Relaxed structures: Pm-3m BaSnO3(100) on Cmc21 Sr2Nb2O7(010)

4 cells of BaSnO3(100) on 3 of Sr2Nb2O7(010), with [011] along [001]; the film is strained by +1.9% and −2.0% in the plane and +0.3% along its normal. The learned potential PET-MAD placed the film on the substrate, for up to three pairs of terminations. DFT then relaxed up to 6 Å on each side of the interface, with the rest of the substrate held and the rest of the film rigid, and the same atoms of each slab alone.

The interface (20 Ba, 24 Nb, 144 O, 20 Sn and 24 Sr atoms), relaxed in r2SCAN+rVV10:
232
Lattice="0 5.7132 0 -11.8827 0 0 0 0 60.48" pbc="T T F"
O -11.88 1.044 7.498
O -7.919 1.044 7.498
O -3.958 1.044 7.498
O -11.88 3.892 7.876
O -7.919 3.892 7.876
O -3.958 3.892 7.876
Sr -9.9 2.408 8.187
Sr -5.94 2.408 8.187
Sr -1.979 2.408 8.187
Nb -11.878 5.456 8.77
Nb -7.917 5.456 8.77
Nb -3.956 5.456 8.77
O -9.9 5.666 9.152
O -5.94 5.666 9.152
O -1.979 5.666 9.152
O -11.881 1.749 10.179
O -7.92 1.749 10.179
O -3.959 1.749 10.179
O -11.881 4.607 10.724
O -7.92 4.607 10.724
O -3.959 4.607 10.724
Nb -11.871 2.877 11.634
Nb -7.91 2.877 11.634
Nb -3.949 2.877 11.634
Sr -9.897 0.021 11.786
Sr -5.936 0.021 11.786
Sr -1.975 0.021 11.786
O -9.901 2.993 11.869
O -5.94 2.993 11.869
O -1.979 2.993 11.869
O -7.922 1.424 12.976
O -3.961 1.424 12.976
O 0 1.424 12.976
O -7.922 4.28 13.391
O -3.961 4.28 13.391
O 0 4.28 13.391
O -9.902 0.142 14.486
O -5.941 0.142 14.486
O -1.98 0.142 14.486
Sr -9.902 2.875 14.561
Sr -5.941 2.875 14.561
Sr -1.98 2.875 14.561
Nb -7.922 0.006 14.738
Nb -3.961 0.006 14.738
Nb 0 0.006 14.738
O -7.922 1.74 15.655
O -3.961 1.74 15.655
O 0 1.74 15.655
O -7.922 4.558 16.158
O -3.961 4.558 16.158
O 0 4.558 16.158
O -9.902 2.883 17.211
O -5.941 2.883 17.211
O -1.98 2.883 17.211
Nb -7.922 2.689 17.513
Nb -3.961 2.689 17.513
Nb 0 2.689 17.513
O -7.922 1.18 18.524
O -3.961 1.18 18.524
O 0 1.18 18.524
Sr -9.902 5.352 18.681
Sr -5.941 5.352 18.681
Sr -1.98 5.352 18.681
O -7.922 3.9 18.926
O -3.961 3.9 18.926
O 0 3.9 18.926
O -9.902 1.043 20.767
O -5.941 1.043 20.767
O -1.98 1.043 20.767
Sr -7.922 2.495 21.012
Sr -3.961 2.495 21.012
Sr 0 2.495 21.012
O -9.902 4.036 21.169
O -5.941 4.036 21.169
O -1.98 4.036 21.169
Nb -9.902 5.546 22.18
Nb -5.941 5.546 22.18
Nb -1.98 5.546 22.18
O -7.922 0.026 22.482
O -3.961 0.026 22.482
O 0 0.026 22.482
O -9.902 1.701 23.535
O -5.941 1.701 23.535
O -1.98 1.701 23.535
O -9.902 4.597 24.038
O -5.941 4.597 24.038
O -1.98 4.597 24.038
Nb -9.902 2.863 24.956
Nb -5.941 2.863 24.956
Nb -1.98 2.863 24.956
Sr -7.922 0.018 25.132
Sr -3.961 0.018 25.132
Sr 0 0.018 25.132
O -7.922 2.998 25.207
O -3.961 2.998 25.207
O 0 2.998 25.207
O -9.902 1.424 26.302
O -5.941 1.424 26.302
O -1.98 1.424 26.302
O -9.902 4.28 26.718
O -5.941 4.28 26.718
O -1.98 4.28 26.718
O -7.919 0.194 27.78
O -3.964 0.194 27.781
O 0 0.045 27.879
Sr -7.912 2.875 27.924
Sr -3.97 2.875 27.925
Sr 0 2.882 27.86
Nb -5.941 0.025 28.033
Nb -9.886 0.003 28.071
Nb -1.996 0.003 28.072
O -5.942 1.678 29.029
O -9.956 1.761 28.978
O -1.927 1.761 28.98
O -5.942 4.472 29.39
O -9.671 4.557 29.48
O -2.211 4.556 29.48
O -7.913 2.543 30.56
O -3.97 2.54 30.561
O 0 3.15 30.616
Nb -9.911 2.67 30.859
Nb -5.938 2.747 30.908
Nb -1.965 2.671 30.86
Sr -7.936 5.657 31.597
Sr -3.945 5.662 31.603
O -10.185 1.129 31.703
O -1.692 1.13 31.706
O -5.939 4.18 31.945
O -5.944 1.333 32.157
O -9.548 3.896 32.274
O -2.337 3.894 32.274
Sr 0 4.986 32.35
O -7.547 5.561 34.088
O -4.34 5.565 34.09
Sn -5.947 1.265 34.298
Sn -8.958 4.058 34.379
Sn -2.936 4.057 34.381
O -10.509 5.528 34.382
O -1.378 5.521 34.381
O -7.458 2.664 34.477
O -4.439 2.665 34.478
Sn -0.007 1.317 34.631
O -10.463 2.706 34.632
O -1.441 2.698 34.641
O -5.947 1.106 36.369
Ba -8.876 1.238 36.412
Ba -3.022 1.237 36.414
Ba -5.948 4.075 36.351
O -8.883 4.197 36.435
O -3.013 4.199 36.436
Ba -0.007 4.133 36.531
O -0.004 1.172 36.582
Sn -5.948 1.229 38.499
O -10.389 2.676 38.514
O -7.42 2.668 38.45
O -4.475 2.667 38.45
O -1.505 2.677 38.514
Sn -8.909 4.106 38.514
Sn -2.987 4.106 38.515
O -7.428 5.529 38.538
O -4.47 5.528 38.539
Sn -0.006 1.246 38.575
O -10.394 5.528 38.573
O -1.502 5.528 38.573
Ba -8.919 1.243 40.583
O -5.948 1.243 40.583
Ba -2.978 1.243 40.583
O -0.007 1.243 40.583
O -8.919 4.1 40.583
Ba -5.948 4.1 40.583
O -2.978 4.1 40.583
Ba -0.007 4.1 40.583
Sn -5.948 1.243 42.65
Sn -0.007 1.243 42.65
O -10.404 2.672 42.65
O -7.434 2.672 42.65
O -4.463 2.672 42.65
O -1.492 2.672 42.65
Sn -8.919 4.1 42.65
Sn -2.978 4.1 42.65
O -10.404 5.528 42.65
O -7.434 5.528 42.65
O -4.463 5.528 42.65
O -1.492 5.528 42.65
Ba -8.919 1.243 44.717
O -5.948 1.243 44.717
Ba -2.978 1.243 44.717
O -0.007 1.243 44.717
O -8.919 4.1 44.717
Ba -5.948 4.1 44.717
O -2.978 4.1 44.717
Ba -0.007 4.1 44.717
Sn -5.948 1.243 46.784
Sn -0.007 1.243 46.784
O -10.404 2.672 46.784
O -7.434 2.672 46.784
O -4.463 2.672 46.784
O -1.492 2.672 46.784
Sn -8.919 4.1 46.784
Sn -2.978 4.1 46.784
O -10.404 5.528 46.784
O -7.434 5.528 46.784
O -4.463 5.528 46.784
O -1.492 5.528 46.784
Ba -8.92 1.242 48.82
O -5.948 1.243 48.848
Ba -2.979 1.242 48.82
O -0.006 1.243 48.848
O -8.918 4.099 48.848
Ba -5.949 4.098 48.82
O -2.977 4.099 48.848
Ba -0.008 4.098 48.82
Sn -5.947 1.241 50.921
Sn -0.006 1.241 50.921
O -10.403 2.669 50.898
O -7.433 2.669 50.898
O -4.462 2.669 50.898
O -1.491 2.669 50.898
Sn -8.918 4.098 50.921
Sn -2.976 4.098 50.921
O -10.403 5.526 50.898
O -7.433 5.526 50.898
O -4.462 5.526 50.898
O -1.491 5.526 50.898
Ba -8.916 1.242 52.839
Ba -2.974 1.242 52.839
Ba -5.945 4.099 52.839
Ba -0.004 4.099 52.839
O -5.948 1.24 52.962
O -0.006 1.24 52.962
O -8.918 4.096 52.962
O -2.977 4.096 52.962

The strained slab of Pm-3m BaSnO3(100) alone (20 Ba, 60 O and 20 Sn atoms), relaxed in r2SCAN+rVV10:
100
Lattice="0 5.7132 0 -11.8827 0 0 0 0 32" pbc="T T F"
O -10.405 2.669 6.738
O -7.434 2.669 6.739
O -4.464 2.669 6.738
O -1.493 2.669 6.739
O -10.405 5.526 6.739
O -7.434 5.526 6.738
O -4.464 5.526 6.739
O -1.493 5.526 6.738
Sn -5.949 1.241 6.754
Sn -0.008 1.241 6.754
Sn -8.92 4.098 6.754
Sn -2.978 4.098 6.754
Ba -8.92 1.242 8.731
Ba -2.978 1.242 8.731
Ba -5.949 4.098 8.731
Ba -0.008 4.098 8.731
O -5.949 1.241 8.775
O -0.008 1.241 8.775
O -8.92 4.098 8.775
O -2.979 4.098 8.775
Sn -5.949 1.242 10.839
Sn -0.008 1.242 10.839
O -10.405 2.67 10.832
O -7.435 2.67 10.832
O -4.464 2.67 10.832
O -1.494 2.67 10.832
Sn -8.92 4.098 10.839
Sn -2.979 4.098 10.839
O -10.405 5.527 10.832
O -7.435 5.527 10.832
O -4.464 5.527 10.832
O -1.493 5.527 10.832
Ba -8.921 1.243 12.895
O -5.95 1.243 12.895
Ba -2.979 1.243 12.895
O -0.009 1.243 12.895
O -8.921 4.099 12.895
Ba -5.95 4.099 12.895
O -2.979 4.099 12.895
Ba -0.009 4.099 12.895
Sn -5.95 1.243 14.962
Sn -0.009 1.243 14.962
O -10.406 2.671 14.962
O -7.435 2.671 14.962
O -4.465 2.671 14.962
O -1.494 2.671 14.962
Sn -8.921 4.099 14.962
Sn -2.979 4.099 14.962
O -10.406 5.528 14.962
O -7.435 5.528 14.962
O -4.465 5.528 14.962
O -1.494 5.528 14.962
Ba -8.921 1.243 17.029
O -5.95 1.243 17.029
Ba -2.979 1.243 17.029
O -0.009 1.243 17.029
O -8.921 4.099 17.029
Ba -5.95 4.099 17.029
O -2.979 4.099 17.029
Ba -0.009 4.099 17.029
Sn -5.95 1.243 19.096
Sn -0.009 1.243 19.096
O -10.406 2.671 19.096
O -7.435 2.671 19.096
O -4.465 2.671 19.096
O -1.494 2.671 19.096
Sn -8.921 4.099 19.096
Sn -2.979 4.099 19.096
O -10.406 5.528 19.096
O -7.435 5.528 19.096
O -4.465 5.528 19.096
O -1.494 5.528 19.096
Ba -8.922 1.241 21.131
Ba -2.981 1.241 21.131
Ba -5.951 4.098 21.131
Ba -0.01 4.098 21.131
O -5.949 1.242 21.16
O -0.008 1.242 21.16
O -8.92 4.099 21.16
O -2.979 4.099 21.16
Sn -5.949 1.24 23.233
Sn -0.007 1.24 23.233
O -10.405 2.668 23.21
O -7.434 2.668 23.209
O -4.464 2.668 23.21
O -1.493 2.668 23.209
Sn -8.919 4.097 23.233
Sn -2.978 4.097 23.233
O -10.405 5.525 23.209
O -7.434 5.525 23.21
O -4.464 5.525 23.209
O -1.493 5.525 23.21
Ba -8.918 1.241 25.151
Ba -2.976 1.241 25.151
Ba -5.947 4.098 25.151
Ba -0.005 4.098 25.151
O -5.949 1.239 25.274
O -0.008 1.239 25.274
O -8.92 4.096 25.274
O -2.979 4.096 25.274

The interface (20 Ba, 24 Nb, 144 O, 20 Sn and 24 Sr atoms), relaxed in r2SCAN+rVV10:
232
Lattice="0 5.7132 0 -11.8827 0 0 0 0 60.48" pbc="T T F"
O -11.88 1.044 7.44
O -7.919 1.044 7.44
O -3.958 1.044 7.44
O -11.88 3.892 7.818
O -7.919 3.892 7.818
O -3.958 3.892 7.818
Sr -9.9 2.408 8.129
Sr -5.94 2.408 8.129
Sr -1.979 2.408 8.129
Nb -11.878 5.456 8.712
Nb -7.917 5.456 8.712
Nb -3.956 5.456 8.712
O -9.9 5.666 9.094
O -5.94 5.666 9.094
O -1.979 5.666 9.094
O -11.881 1.749 10.121
O -7.92 1.749 10.121
O -3.959 1.749 10.121
O -11.881 4.607 10.666
O -7.92 4.607 10.666
O -3.959 4.607 10.666
Nb -11.871 2.877 11.576
Nb -7.91 2.877 11.576
Nb -3.949 2.877 11.576
Sr -9.897 0.021 11.728
Sr -5.936 0.021 11.728
Sr -1.975 0.021 11.728
O -9.901 2.993 11.811
O -5.94 2.993 11.811
O -1.979 2.993 11.811
O -7.922 1.424 12.917
O -3.961 1.424 12.917
O 0 1.424 12.917
O -7.922 4.28 13.333
O -3.961 4.28 13.333
O 0 4.28 13.333
O -9.902 0.142 14.428
O -5.941 0.142 14.428
O -1.98 0.142 14.428
Sr -9.902 2.875 14.503
Sr -5.941 2.875 14.503
Sr -1.98 2.875 14.503
Nb -7.922 0.006 14.679
Nb -3.961 0.006 14.679
Nb 0 0.006 14.679
O -7.922 1.74 15.597
O -3.961 1.74 15.597
O 0 1.74 15.597
O -7.922 4.558 16.1
O -3.961 4.558 16.1
O 0 4.558 16.1
O -9.902 2.883 17.152
O -5.941 2.883 17.152
O -1.98 2.883 17.152
Nb -7.922 2.689 17.455
Nb -3.961 2.689 17.455
Nb 0 2.689 17.455
O -7.922 1.18 18.466
O -3.961 1.18 18.466
O 0 1.18 18.466
Sr -9.902 5.352 18.623
Sr -5.941 5.352 18.623
Sr -1.98 5.352 18.623
O -7.922 3.9 18.868
O -3.961 3.9 18.868
O 0 3.9 18.868
O -9.902 1.043 20.709
O -5.941 1.043 20.709
O -1.98 1.043 20.709
Sr -7.922 2.495 20.954
Sr -3.961 2.495 20.954
Sr 0 2.495 20.954
O -9.902 4.036 21.111
O -5.941 4.036 21.111
O -1.98 4.036 21.111
Nb -9.902 5.546 22.122
Nb -5.941 5.546 22.122
Nb -1.98 5.546 22.122
O -7.922 0.026 22.424
O -3.961 0.026 22.424
O 0 0.026 22.424
O -9.902 1.701 23.477
O -5.941 1.701 23.477
O -1.98 1.701 23.477
O -9.902 4.597 23.98
O -5.941 4.597 23.98
O -1.98 4.597 23.98
Nb -9.902 2.863 24.898
Nb -5.941 2.863 24.898
Nb -1.98 2.863 24.898
Sr -7.922 0.018 25.074
Sr -3.961 0.018 25.074
Sr 0 0.018 25.074
O -7.922 2.998 25.149
O -3.961 2.998 25.149
O 0 2.998 25.149
O -9.902 1.424 26.244
O -5.941 1.424 26.244
O -1.98 1.424 26.244
O -9.902 4.28 26.66
O -5.941 4.28 26.66
O -1.98 4.28 26.66
O -11.876 0.132 27.742
O -7.929 0.133 27.741
O -3.961 0.181 27.808
Sr -3.961 2.865 27.815
Sr -11.836 2.904 27.887
Sr -7.969 2.904 27.888
Nb -9.903 0.007 28.035
Nb -5.969 0.033 27.971
Nb -1.954 0.033 27.97
O -5.997 1.73 28.931
O -1.925 1.73 28.931
O -9.903 1.713 28.989
O -9.902 4.488 29.379
O -5.892 4.571 29.401
O -2.031 4.571 29.401
O -3.961 2.692 30.326
O -7.892 2.928 30.625
O -0.031 2.929 30.625
Nb -5.916 2.687 30.829
Nb -2.007 2.687 30.828
Nb -9.904 2.676 30.925
Sr -3.962 5.494 30.929
O -9.903 1.105 31.804
O -5.907 1.163 31.818
O -2.016 1.163 31.818
Sr -7.766 5.286 32.034
Sr -0.159 5.286 32.036
O -5.649 3.985 32.093
O -2.275 3.985 32.093
O -9.903 3.982 32.21
O -7.141 5.195 34.43
O -0.792 5.194 34.431
O -3.972 2.232 34.504
Ba -3.969 5.074 34.518
O -9.918 2.207 34.6
Ba -6.877 2.299 34.576
Ba -1.055 2.298 34.577
Ba -9.909 5.126 34.79
O -5.474 0.838 36.509
O -2.467 0.835 36.507
Sn -3.969 2.261 36.505
O -5.462 3.727 36.461
O -2.474 3.724 36.459
Sn -6.955 5.142 36.537
Sn -0.983 5.142 36.538
Sn -9.911 2.266 36.581
O -11.415 3.702 36.613
O -8.404 3.699 36.608
O -11.413 0.847 36.679
O -8.41 0.846 36.675
O -9.909 2.295 38.636
Ba -6.941 2.276 38.63
O -3.969 2.286 38.577
Ba -0.999 2.276 38.63
O -6.887 5.114 38.622
Ba -3.97 5.129 38.615
O -1.055 5.114 38.623
Ba -9.911 5.13 38.665
O -11.396 0.846 40.676
O -8.426 0.846 40.676
O -5.455 0.846 40.676
O -2.484 0.846 40.676
Sn -9.911 2.274 40.676
Sn -3.97 2.274 40.676
O -11.396 3.703 40.676
O -8.426 3.703 40.676
O -5.455 3.703 40.676
O -2.484 3.703 40.676
Sn -6.94 5.131 40.676
Sn -0.999 5.131 40.676
O -9.911 2.274 42.743
Ba -6.94 2.274 42.743
O -3.97 2.274 42.743
Ba -0.999 2.274 42.743
Ba -9.911 5.131 42.743
O -6.94 5.131 42.743
Ba -3.97 5.131 42.743
O -0.999 5.131 42.743
O -11.396 0.846 44.81
O -8.426 0.846 44.81
O -5.455 0.846 44.81
O -2.484 0.846 44.81
Sn -9.911 2.274 44.81
Sn -3.97 2.274 44.81
O -11.396 3.703 44.81
O -8.426 3.703 44.81
O -5.455 3.703 44.81
O -2.484 3.703 44.81
Sn -6.94 5.131 44.81
Sn -0.999 5.131 44.81
O -9.911 2.274 46.877
Ba -6.94 2.274 46.877
O -3.97 2.274 46.877
Ba -0.999 2.274 46.877
Ba -9.911 5.131 46.877
O -6.94 5.131 46.877
Ba -3.97 5.131 46.877
O -0.999 5.131 46.877
O -11.394 0.844 48.937
O -8.426 0.845 48.937
O -5.453 0.844 48.937
O -2.484 0.845 48.937
Sn -9.91 2.273 48.934
Sn -3.969 2.273 48.934
O -11.397 3.701 48.937
O -8.423 3.701 48.937
O -5.455 3.701 48.937
O -2.482 3.701 48.937
Sn -6.939 5.13 48.934
Sn -0.998 5.13 48.934
O -9.91 2.271 50.998
Ba -6.94 2.272 51.049
O -3.968 2.271 50.998
Ba -0.999 2.272 51.049
Ba -9.911 5.129 51.049
O -6.939 5.128 50.998
Ba -3.97 5.129 51.049
O -0.998 5.128 50.998
O -11.393 0.842 53.045
O -8.427 0.843 53.043
O -5.451 0.842 53.045
O -2.485 0.843 53.043
Sn -9.91 2.273 53.026
Sn -3.969 2.273 53.026
O -11.397 3.7 53.043
O -8.422 3.698 53.045
O -5.456 3.7 53.043
O -2.481 3.698 53.045
Sn -6.939 5.129 53.026
Sn -0.998 5.129 53.026

The strained slab of Pm-3m BaSnO3(100) alone (20 Ba, 60 O and 20 Sn atoms), relaxed in r2SCAN+rVV10:
100
Lattice="0 5.7132 0 -11.8827 0 0 0 0 32" pbc="T T F"
O -9.912 2.273 6.729
O -3.971 2.273 6.729
O -6.942 5.129 6.729
O -1 5.129 6.729
Ba -6.942 2.273 6.857
Ba -1.001 2.273 6.857
Ba -9.913 5.13 6.857
Ba -3.971 5.13 6.857
O -11.398 0.844 8.794
O -8.427 0.845 8.794
O -5.456 0.844 8.794
O -2.486 0.845 8.794
Sn -9.913 2.273 8.765
Sn -3.971 2.273 8.765
O -11.398 3.701 8.794
O -8.427 3.701 8.794
O -5.457 3.701 8.794
O -2.486 3.701 8.794
Sn -6.942 5.13 8.765
Sn -1 5.13 8.765
O -9.913 2.273 10.844
O -3.971 2.273 10.844
O -6.942 5.13 10.844
O -1.001 5.13 10.844
Ba -6.942 2.273 10.864
Ba -1.001 2.273 10.864
Ba -9.913 5.13 10.864
Ba -3.972 5.13 10.864
O -11.398 0.846 12.904
O -8.428 0.846 12.904
O -5.457 0.846 12.904
O -2.486 0.846 12.904
Sn -9.913 2.274 12.904
Sn -3.972 2.274 12.904
O -11.398 3.702 12.904
O -8.428 3.702 12.904
O -5.457 3.702 12.904
O -2.486 3.702 12.904
Sn -6.942 5.131 12.904
Sn -1.001 5.131 12.904
O -9.913 2.274 14.971
Ba -6.942 2.274 14.971
O -3.972 2.274 14.971
Ba -1.001 2.274 14.971
Ba -9.913 5.131 14.971
O -6.942 5.131 14.971
Ba -3.972 5.131 14.971
O -1.001 5.131 14.971
O -11.398 0.846 17.038
O -8.428 0.846 17.038
O -5.457 0.846 17.038
O -2.486 0.846 17.038
Sn -9.913 2.274 17.038
Sn -3.972 2.274 17.038
O -11.398 3.702 17.038
O -8.428 3.702 17.038
O -5.457 3.702 17.038
O -2.486 3.702 17.038
Sn -6.942 5.131 17.038
Sn -1.001 5.131 17.038
O -9.913 2.274 19.106
Ba -6.942 2.274 19.106
O -3.972 2.274 19.106
Ba -1.001 2.274 19.106
Ba -9.913 5.131 19.106
O -6.942 5.131 19.106
Ba -3.972 5.131 19.106
O -1.001 5.131 19.106
O -11.396 0.844 21.166
O -8.428 0.845 21.166
O -5.455 0.844 21.166
O -2.486 0.845 21.166
Sn -9.912 2.273 21.162
Sn -3.971 2.273 21.162
O -11.399 3.701 21.166
O -8.425 3.7 21.166
O -5.457 3.701 21.166
O -2.484 3.7 21.166
Sn -6.941 5.129 21.162
Sn -1 5.129 21.162
O -9.912 2.271 23.226
O -3.97 2.271 23.226
O -6.941 5.128 23.226
O -1 5.128 23.226
Ba -6.942 2.272 23.277
Ba -1.001 2.272 23.277
Ba -9.913 5.128 23.277
Ba -3.972 5.128 23.277
O -11.394 0.841 25.273
O -8.429 0.843 25.271
O -5.453 0.841 25.273
O -2.487 0.843 25.271
Sn -9.912 2.272 25.254
Sn -3.97 2.272 25.254
O -11.399 3.699 25.271
O -8.424 3.698 25.273
O -5.458 3.699 25.271
O -2.482 3.698 25.273
Sn -6.941 5.129 25.254
Sn -1 5.129 25.254
